Relaxed surfaces of ZrTh2O6 (P-3m1)

Miller indices refer to the conventional cell with roughly a = 3.8 Å, c = 9.3 Å. A slab's termination, or an adsorbate's site, needn't be the most stable one. Unless it was free, the lattice is the bulk crystal's, which may come from another functional.

A (0001) slab (12 O, 4 Th and 2 Zr atoms), relaxed in r2SCAN with the first 8 atoms held:
18
Lattice="3.8799 0 0 -1.9399 3.3601 0 0 0 32.5202" pbc="T T F"
O 0 2.24 12.231
O 0 0 13.754
Th 0 2.24 14.598
O 1.94 1.12 15.429
O 0 2.24 17.092
Th 1.94 1.12 17.923
O 0 0 18.766
O 1.94 1.12 20.29
O 0 2.24 7.861
Th 1.94 1.12 8.656
O 0 0 9.507
O 1.94 1.12 10.988
Zr 0 0 11.615
Zr 0 0 20.906
O 0 2.24 21.532
O 0 0 23.013
Th 0 2.24 23.864
O 1.94 1.12 24.659

A (01-11) slab (24 O, 8 Th and 4 Zr atoms), relaxed in r2SCAN with the first 18 atoms held:
36
Lattice="3.8799 0 0 -1.9399 9.8711 0 0 0 26.7883" pbc="T T F"
O 0 0.188 10.969
O 0 6.671 11.005
O 1.94 3.151 11.088
Zr 1.94 1.144 11.814
Th 1.94 7.833 11.775
Th 0 4.325 11.854
O 0 9.007 12.541
O 1.94 5.488 12.624
O 0 2.1 12.66
O 1.94 1.331 14.129
O 0 4.295 14.247
O 1.94 7.814 14.164
Th 0 8.977 14.935
Zr 0 2.287 14.974
Th 1.94 5.469 15.013
O 0 0.28 15.701
O 1.94 3.244 15.819
O 0 6.632 15.783
O 1.94 5.519 7.877
O 0 1.95 7.96
O 0 8.97 8.017
Th 0 6.694 8.593
Th 1.94 3.18 8.677
Zr 0 0.055 8.873
O 1.94 7.829 9.434
O 0 4.309 9.467
O 1.94 1.042 9.639
O 0 2.389 17.149
O 0 8.993 17.321
O 1.94 5.473 17.354
Zr 1.94 3.376 17.915
Th 0 0.251 18.112
Th 0 6.608 18.195
O 1.94 1.481 18.828
O 0 4.333 18.772
O 1.94 7.783 18.912

A (01-12) slab (24 O, 8 Th and 4 Zr atoms), relaxed in r2SCAN with the first 14 atoms held:
36
Lattice="3.8799 0 0 0 11.459 0 0 0 26.2892" pbc="T T F"
O 0 0.819 11.235
O 1.94 6.37 11.364
Zr 1.94 1.971 11.784
O 1.94 9.03 12.203
O 0 3.123 12.332
Th 0 10.36 12.623
O 1.94 0.241 13.036
O 0 5.67 13.253
Th 1.94 7.01 13.666
O 1.94 2.789 13.957
O 0 8.34 14.086
Zr 0 3.941 14.505
O 0 11.001 14.925
O 1.94 5.093 15.054
O 0 1.513 7.824
Th 1.94 2.891 8.286
O 0 4.138 8.561
O 1.94 10.414 8.707
Zr 0 0.03 9.266
O 0 7.124 9.508
O 1.94 1.245 9.735
Th 1.94 8.376 9.901
O 0 9.696 10.386
O 1.94 3.721 10.463
Th 0 5.086 10.818
Th 1.94 0.825 15.471
O 0 2.19 15.826
O 1.94 7.675 15.903
Th 0 8.995 16.388
O 0 4.667 16.554
O 1.94 10.247 16.781
Zr 1.94 5.882 17.023
O 0 6.956 17.582
O 1.94 1.774 17.728
Th 0 3.021 18.003
O 1.94 4.398 18.465
